Relaxed structures from a DFT study of the aqueous oxidation of the Ge-H bond of GeF3-H by peracetic acid; 3 further explicit waters, multistep oxidation

They can include metastable forms and fragments. Learned potentials proposed many of the starting structures.

The reactants' complex (2 C, 3 F, 1 Ge, 11 H and 6 O atoms, singlet), relaxed in B3LYP-D4 in a continuum of water:
23
pbc="F F F"
F -0.692 0.83 -2.231
Ge -1.14 -0.82 -1.849
F -2.885 -0.761 -1.899
F -0.738 -1.666 -3.324
H -0.539 -1.393 -0.592
O 1.23 1.861 1.383
O 1.508 0.53 0.945
C 2.192 0.472 -0.233
C 2.508 -0.951 -0.581
O 2.488 1.453 -0.873
O -0.498 -1.324 1.977
O -1.088 2.307 0.296
O -2.608 0.297 1.292
H 0.317 2.043 0.963
H 2.153 -1.146 -1.603
H 2.053 -1.661 0.12
H 3.603 -1.068 -0.571
H -0.374 -1.427 2.934
H 0.258 -0.783 1.682
H -1.695 1.587 0.614
H -0.981 2.139 -0.654
H -3.166 -0.17 0.652
H -1.906 -0.35 1.551

The products' complex (2 C, 3 F, 1 Ge, 11 H and 6 O atoms, singlet), relaxed in B3LYP-D4 in a continuum of water:
23
pbc="F F F"
F 2.453 1.689 0.923
Ge 0.746 1.737 0.343
F 1.271 1.489 -1.378
F 0.73 3.524 0.136
H -1.762 1.83 0.34
O -1.096 1.625 -0.339
O 0.735 -0.278 0.387
C 0.201 -1.074 1.205
C 0.205 -2.534 0.916
O -0.387 -0.675 2.281
O -1.806 -0.458 -1.594
O 0.004 1.777 2.047
O 0.596 -0.784 -2.787
H -0.976 -0.689 -2.091
H -0.668 -2.742 0.275
H 0.109 -3.117 1.841
H 1.11 -2.808 0.359
H -1.963 -1.202 -0.991
H -1.398 0.753 -0.824
H 0.624 2.149 2.696
H -0.304 0.364 2.349
H 0.958 0.019 -2.358
H 0.615 -0.595 -3.738

An intermediate (2 C, 3 F, 1 Ge, 11 H and 6 O atoms, singlet), relaxed in B3LYP-D4 in a continuum of water:
23
pbc="F F F"
F 1.876 -0.879 -1.574
Ge 0.452 -1.845 -1.041
F -0.518 -0.991 -2.34
F 1.491 -2.336 0.443
H 0.316 -3.259 -1.584
O -0.639 -1.161 0.314
O -1.951 -0.816 -0.137
C -2.149 0.508 -0.243
C -3.525 0.802 -0.749
O -1.306 1.344 0.029
O 2.645 1.597 -0.715
O 1.779 -0.635 2.482
O 1.018 1.451 1.247
H 3.578 1.609 -0.449
H -3.974 1.583 -0.12
H -3.426 1.198 -1.773
H -4.158 -0.094 -0.765
H 0.129 1.285 0.809
H 2.496 0.713 -1.111
H 1.197 -0.895 3.213
H 1.68 -1.34 1.798
H 1.704 1.554 0.484
H 1.287 0.607 1.784

An intermediate (2 C, 3 F, 1 Ge, 11 H and 6 O atoms, singlet), relaxed in B3LYP-D4 in a continuum of water:
23
pbc="F F F"
F 1.738 1.546 1.063
Ge 2.141 -0.319 1.337
F 2.704 -2.078 1.502
F 3.746 0.23 1.883
H 0.994 -0.444 2.326
O -0.387 -0.36 -1.506
O -0.995 -1.453 -0.815
C -1.761 -1.067 0.22
C -2.439 -2.238 0.857
O -1.883 0.092 0.576
O 2.021 -0.493 -0.461
O -0.462 2.225 0.065
O -0.167 2.693 -2.436
H -1.022 1.389 0.153
H -3.526 -2.101 0.752
H -2.196 -2.235 1.93
H -2.137 -3.187 0.4
H 0.548 -0.376 -1.123
H 2.347 -1.371 -0.723
H -0.327 2.411 -0.937
H 0.443 1.989 0.464
H 0.036 1.867 -2.906
H 0.585 3.28 -2.62

An intermediate (2 C, 3 F, 1 Ge, 11 H and 6 O atoms, singlet), relaxed in B3LYP-D4 in a continuum of water:
23
pbc="F F F"
F -2.442 0.188 0.654
Ge -1.416 0.762 -0.779
F -2.838 1.53 -1.63
F -1.744 -0.795 -1.646
H -0.854 2.024 -0.123
O 0.213 -0.308 -0.216
O 1.053 0.407 0.69
C 2.037 1.093 0.073
C 2.966 1.71 1.071
O 2.137 1.177 -1.138
O -0.085 -2.593 0.773
O -2.505 -2.383 1.359
O -0.242 1.243 -2.494
H 0.046 -3.27 0.085
H 3.149 2.755 0.783
H 3.923 1.167 1.02
H 2.569 1.654 2.091
H -1.105 -2.591 1.05
H 0.084 -1.651 0.342
H -2.609 -1.423 1.152
H -2.684 -2.473 2.309
H -0.351 0.618 -3.231
H 0.698 1.158 -2.196
